Relaxed structures: F-43m InSb(100) on Fm-3m CaS(100)

4 cells of InSb(100) on 5 of CaS(100), with [01-1] along [01-3]; the film is strained by −2.6% and −2.6% in the plane and +3.1% along its normal. The learned potential PET-MAD placed the film on the substrate, for up to three pairs of terminations. DFT then relaxed up to 6 Å on each side of the interface, with the rest of the substrate held and the rest of the film rigid, and the same atoms of each slab alone.

The interface (35 Ca, 28 In, 35 S and 28 Sb atoms), relaxed in r2SCAN+rVV10:
126
Lattice="4.0193 8.0386 0 -8.0386 4.0193 0 0 0 53.76" pbc="T T F"
S -2.006 2.008 6.579
S -6.026 6.027 6.579
S -2.006 6.027 6.579
S 2.013 6.027 6.579
S -2.006 10.046 6.579
Ca -4.016 4.017 6.66
Ca 0.003 4.017 6.66
Ca -4.016 8.036 6.66
Ca 0.003 8.036 6.66
Ca -4.016 12.055 6.66
Ca -2.007 2.009 9.419
Ca -6.027 6.028 9.419
Ca -2.007 6.028 9.419
Ca 2.012 6.028 9.419
Ca -2.007 10.047 9.419
S 0 -0.001 9.454
S -4.019 4.019 9.454
S 0 4.019 9.454
S -4.019 8.038 9.454
S 0 8.038 9.454
Ca 0 0 12.276
S -2.01 2.01 12.276
Ca -4.019 4.019 12.276
Ca 0 4.019 12.276
S -6.029 6.029 12.276
S -2.01 6.029 12.276
S 2.01 6.029 12.276
Ca -4.019 8.039 12.276
Ca 0 8.039 12.276
S -2.01 10.048 12.276
S 0 0 15.118
Ca -2.01 2.01 15.118
S -4.019 4.019 15.118
S 0 4.019 15.118
Ca -6.029 6.029 15.118
Ca -2.01 6.029 15.118
Ca 2.01 6.029 15.118
S -4.019 8.039 15.118
S 0 8.039 15.118
Ca -2.01 10.048 15.118
Ca 0 0 17.96
S -2.01 2.01 17.96
Ca -4.019 4.019 17.96
Ca 0 4.019 17.96
S -6.029 6.029 17.96
S -2.01 6.029 17.96
S 2.01 6.029 17.96
Ca -4.019 8.039 17.96
Ca 0 8.039 17.96
S -2.01 10.048 17.96
Ca -2.009 2.009 20.793
S -4.039 4.042 20.841
S -0.011 4.022 20.754
Ca -6.056 6.028 20.804
Ca -2.019 6.043 20.779
Ca 2.021 6.014 20.779
S -4.019 8.038 20.81
S 0.013 8.036 20.753
Ca -1.981 10.048 20.803
S -3.998 12.034 20.841
Ca -0.122 4.082 23.538
Ca 0.125 7.974 23.537
S -2.008 2.01 23.557
S 2.022 5.926 23.566
S -2.018 6.131 23.566
Ca -4.018 8.038 23.623
Ca -3.92 4.087 23.711
S -6.164 6.044 23.701
Ca 3.922 7.969 23.712
S -1.871 10.031 23.7
In -6.641 6.705 26.314
In -1.387 9.37 26.313
Sb -1.053 4.042 26.766
Sb 1.065 8.015 26.764
Sb -4.249 5.652 27.083
Sb -3.78 10.421 27.085
In -2.004 2.009 28.54
In 0.007 6.029 28.53
In -6.024 4.018 28.72
In -4.013 8.035 28.741
Sb -0.033 1.045 30.328
Sb -3.976 2.974 30.328
Sb 1.948 5.027 30.33
Sb -1.935 7.028 30.33
In 1.01 3.014 32.011
In -3.01 5.024 32.011
In 3.019 7.034 32.011
In -1 9.043 32.011
Sb -1 4.019 33.693
Sb -5.019 6.029 33.693
Sb 1.01 8.039 33.693
Sb -3.01 10.048 33.693
In -2.005 2.01 35.375
In -6.024 4.019 35.375
In 0.005 6.029 35.375
In -4.014 8.039 35.375
Sb 0.005 1.005 37.057
Sb -4.014 3.014 37.057
Sb 2.015 5.024 37.057
Sb -2.005 7.034 37.057
In 1.01 3.014 38.739
In -3.01 5.024 38.739
In 3.019 7.034 38.739
In -1 9.043 38.739
Sb -1 4.019 40.422
Sb -5.019 6.029 40.422
Sb 1.01 8.039 40.422
Sb -3.01 10.048 40.422
In -2.005 2.01 42.104
In -6.024 4.019 42.104
In 0.005 6.029 42.104
In -4.014 8.039 42.104
Sb -0.012 1.013 43.767
Sb -3.997 3.009 43.767
Sb 2.032 5.018 43.767
Sb -2.022 7.042 43.767
In 1.007 3.017 45.479
In -3.013 5.028 45.482
In 3.016 7.038 45.482
In -1.003 9.046 45.479
In -1.996 2.021 47.236
Sb -0.8 4.425 47.217
Sb -5.215 5.65 47.218
Sb 0.814 7.659 47.218
In -4.006 8.05 47.236
Sb -2.81 10.454 47.217

The strained slab of F-43m InSb(100) alone (28 In and 28 Sb atoms), relaxed in r2SCAN+rVV10:
56
Lattice="4.0193 8.0386 0 -8.0386 4.0193 0 0 0 33.6" pbc="T T F"
In 1.013 3.012 6.492
In -0.996 9.041 6.492
Sb -1.431 4.235 6.601
Sb -4.581 5.81 6.602
Sb 1.448 7.819 6.602
Sb -3.441 10.264 6.602
In -2.002 2.009 8.368
In -6.022 4.018 8.368
In 0.007 6.027 8.367
In -4.012 8.037 8.368
Sb 0.015 1.019 10.074
Sb -4.02 2.999 10.074
Sb 2.009 5.009 10.074
Sb -1.995 7.048 10.074
In 1.008 3.016 11.755
In -3.011 5.025 11.755
In 3.018 7.035 11.755
In -1.001 9.045 11.755
Sb -1.001 4.021 13.437
Sb -5.021 6.03 13.437
Sb 1.008 8.04 13.437
Sb -3.011 10.05 13.437
In -2.006 2.011 15.119
In -6.025 4.021 15.119
In 0.003 6.03 15.119
In -4.016 8.04 15.119
Sb 0.003 1.006 16.801
Sb -4.016 3.016 16.801
Sb 2.013 5.025 16.801
Sb -2.006 7.035 16.801
In 1.008 3.016 18.483
In -3.011 5.025 18.483
In 3.018 7.035 18.483
In -1.001 9.045 18.483
Sb -1.001 4.021 20.166
Sb -5.021 6.03 20.166
Sb 1.008 8.04 20.166
Sb -3.011 10.05 20.166
In -2.006 2.011 21.848
In -6.025 4.021 21.848
In 0.003 6.03 21.848
In -4.016 8.04 21.848
Sb -0.013 1.014 23.511
Sb -3.999 3.01 23.511
Sb 2.03 5.019 23.511
Sb -2.023 7.043 23.511
In 1.005 3.018 25.223
In -3.014 5.029 25.226
In 3.015 7.039 25.226
In -1.004 9.047 25.223
In -1.997 2.022 26.98
Sb -0.802 4.426 26.961
Sb -5.217 5.651 26.963
Sb 0.812 7.661 26.963
In -4.007 8.051 26.98
Sb -2.811 10.455 26.961

The interface (35 Ca, 28 In, 35 S and 28 Sb atoms), relaxed in r2SCAN+rVV10:
126
Lattice="4.0193 8.0386 0 -8.0386 4.0193 0 0 0 57.6" pbc="T T F"
S -2.006 2.008 6.716
S -6.026 6.027 6.716
S -2.006 6.027 6.716
S 2.013 6.027 6.716
S -2.006 10.046 6.716
Ca -4.016 4.017 6.797
Ca 0.003 4.017 6.797
Ca -4.016 8.036 6.797
Ca 0.003 8.036 6.797
Ca -4.016 12.055 6.797
S 0 -0.001 9.59
Ca -2.007 2.009 9.556
S -4.019 4.019 9.59
S 0 4.019 9.59
Ca -6.027 6.028 9.556
Ca -2.007 6.028 9.556
Ca 2.012 6.028 9.556
S -4.019 8.038 9.59
S 0 8.038 9.59
Ca -2.007 10.047 9.556
Ca 0 0 12.413
S -2.01 2.01 12.413
Ca -4.019 4.019 12.413
Ca 0 4.019 12.413
S -6.029 6.029 12.413
S -2.01 6.029 12.413
S 2.01 6.029 12.413
Ca -4.019 8.039 12.413
Ca 0 8.039 12.413
S -2.01 10.048 12.413
S 0 0 15.255
Ca -2.01 2.01 15.255
S -4.019 4.019 15.255
S 0 4.019 15.255
Ca -6.029 6.029 15.255
Ca -2.01 6.029 15.255
Ca 2.01 6.029 15.255
S -4.019 8.039 15.255
S 0 8.039 15.255
Ca -2.01 10.048 15.255
Ca 0 0 18.097
S -2.01 2.01 18.097
Ca -4.019 4.019 18.097
Ca 0 4.019 18.097
S -6.029 6.029 18.097
S -2.01 6.029 18.097
S 2.01 6.029 18.097
Ca -4.019 8.039 18.097
Ca 0 8.039 18.097
S -2.01 10.048 18.097
Ca -2.001 2.016 20.947
S -8.03 4.024 20.929
S -4.009 4.027 20.937
S 0.003 4.025 20.933
Ca -2.007 6.025 20.91
Ca 2.013 6.035 20.936
S -4.013 8.038 20.94
S -0.002 8.04 20.918
Ca -2.005 10.053 20.94
Ca -6.021 6.031 20.958
Ca -8.028 4.015 23.727
Ca 0.058 4.004 23.743
S 1.992 6.062 23.749
Ca -4.058 8.097 23.748
Ca 0.041 8.078 23.694
S -1.989 2.005 23.776
Ca -4.044 4.01 23.755
S -6.015 6.032 23.817
S -2.008 6.093 23.753
S -1.986 10.049 23.762
Sb -1.934 4.786 26.241
Sb -3.81 9.482 27.025
In -2.342 7.11 27.628
In -2.031 3.105 28.631
In -2.998 11.303 29.026
In -5.212 8.396 29.255
Sb -0.987 0.828 30.19
Sb -4.579 2.642 30.184
Sb 0.342 5.117 30.17
Sb -3.115 6.845 30.353
In 0.08 2.873 31.902
In 1.968 6.761 31.878
In -1.942 8.884 31.92
In -4.037 4.726 31.972
Sb -1.964 3.852 33.611
Sb -5.983 5.861 33.611
Sb 0.046 7.871 33.611
Sb -3.974 9.881 33.611
In -2.969 1.842 35.293
In -6.988 3.852 35.293
In -0.959 5.861 35.293
In -4.978 7.871 35.293
Sb -0.959 0.837 36.976
Sb -4.978 2.847 36.976
Sb 1.051 4.857 36.976
Sb -2.969 6.866 36.976
In 0.046 2.847 38.658
In -3.973 4.856 38.658
In 2.055 6.866 38.658
In -1.964 8.876 38.658
Sb -1.964 3.852 40.34
Sb -5.983 5.861 40.34
Sb 0.046 7.871 40.34
Sb -3.974 9.881 40.34
In -2.969 1.842 42.022
In -6.988 3.852 42.022
In -0.959 5.861 42.022
In -4.978 7.871 42.022
Sb -0.959 0.837 43.704
Sb -4.978 2.847 43.704
Sb 1.051 4.857 43.704
Sb -2.969 6.866 43.704
In 0.031 2.828 45.389
In -3.972 4.877 45.366
In 2.057 6.887 45.366
In -1.979 8.857 45.389
Sb -1.956 3.913 47.081
Sb -5.949 5.909 47.083
Sb 0.08 7.919 47.083
Sb -3.966 9.941 47.081
In -3.428 2.149 48.677
In -6.479 3.673 48.681
In -0.45 5.682 48.681
In -5.437 8.178 48.677
Sb -5.105 2.606 50.792
Sb 0.924 4.615 50.792

The strained slab of F-43m InSb(100) alone (28 In and 28 Sb atoms), relaxed in r2SCAN+rVV10:
56
Lattice="4.0193 8.0386 0 -8.0386 4.0193 0 0 0 38.4" pbc="T T F"
Sb -2.427 4.323 7.074
Sb -3.606 9.936 7.062
In -2.794 2.598 9.143
In -1.263 5.639 9.149
In -4.735 8.593 9.139
In -3.224 11.644 9.144
Sb -0.996 1.097 10.741
Sb 1.022 5.111 10.74
Sb -5.018 3.101 10.808
Sb -3.001 7.12 10.81
In 0.025 3.099 12.461
In -4.02 5.115 12.483
In 2.005 7.131 12.46
In -1.993 9.128 12.485
Sb -2.001 4.108 14.156
Sb -6.02 6.117 14.156
Sb 0.009 8.127 14.156
Sb -4.01 10.137 14.156
In -3.006 2.098 15.838
In -7.025 4.108 15.838
In -0.996 6.117 15.838
In -5.015 8.127 15.838
Sb -0.996 1.093 17.52
Sb -5.015 3.103 17.52
Sb 1.014 5.113 17.52
Sb -3.006 7.122 17.52
In 0.009 3.103 19.203
In -4.01 5.112 19.203
In 2.019 7.122 19.203
In -2.001 9.132 19.203
Sb -2.001 4.108 20.885
Sb -6.02 6.117 20.885
Sb 0.009 8.127 20.885
Sb -4.01 10.137 20.885
In -3.006 2.098 22.567
In -7.025 4.108 22.567
In -0.996 6.117 22.567
In -5.015 8.127 22.567
Sb -0.996 1.093 24.249
Sb -5.015 3.103 24.249
Sb 1.014 5.113 24.249
Sb -3.006 7.122 24.249
In -0.006 3.084 25.933
In -4.009 5.133 25.911
In 2.02 7.143 25.911
In -2.016 9.113 25.933
Sb -1.993 4.168 27.626
Sb -5.986 6.165 27.628
Sb 0.043 8.175 27.628
Sb -4.003 10.197 27.626
In -3.465 2.405 29.222
In -6.516 3.929 29.225
In -0.487 5.938 29.225
In -5.474 8.434 29.222
Sb -5.142 2.862 31.336
Sb 0.887 4.871 31.336
